Relaxed crystal structures

Ca2NdNbO6 (Pc), relaxed in HSE06:
{"group": "Pc", "cell": {"a": 5.599, "b": 5.888, "c": 9.839, "beta": 124.41}, "sites": [["Ca", "2a", 0, 0.1975, 0], ["Ca", "2a", 0.2285, 0.2439, 0.7447], ["Nd", "2a", 0.4558, 0.3125, 0.489], ["Nb", "2a", 0.7281, 0.2457, 0.2434], ["O", "2a", 0.0746, 0.0752, 0.2994], ["O", "2a", 0.393, 0.4311, 0.1921], ["O", "2a", 0.4887, 0.0342, 0.6714], ["O", "2a", 0.6182, 0.3037, 0.0161], ["O", "2a", 0.835, 0.1919, 0.4723], ["O", "2a", 0.9779, 0.4734, 0.8167]]}
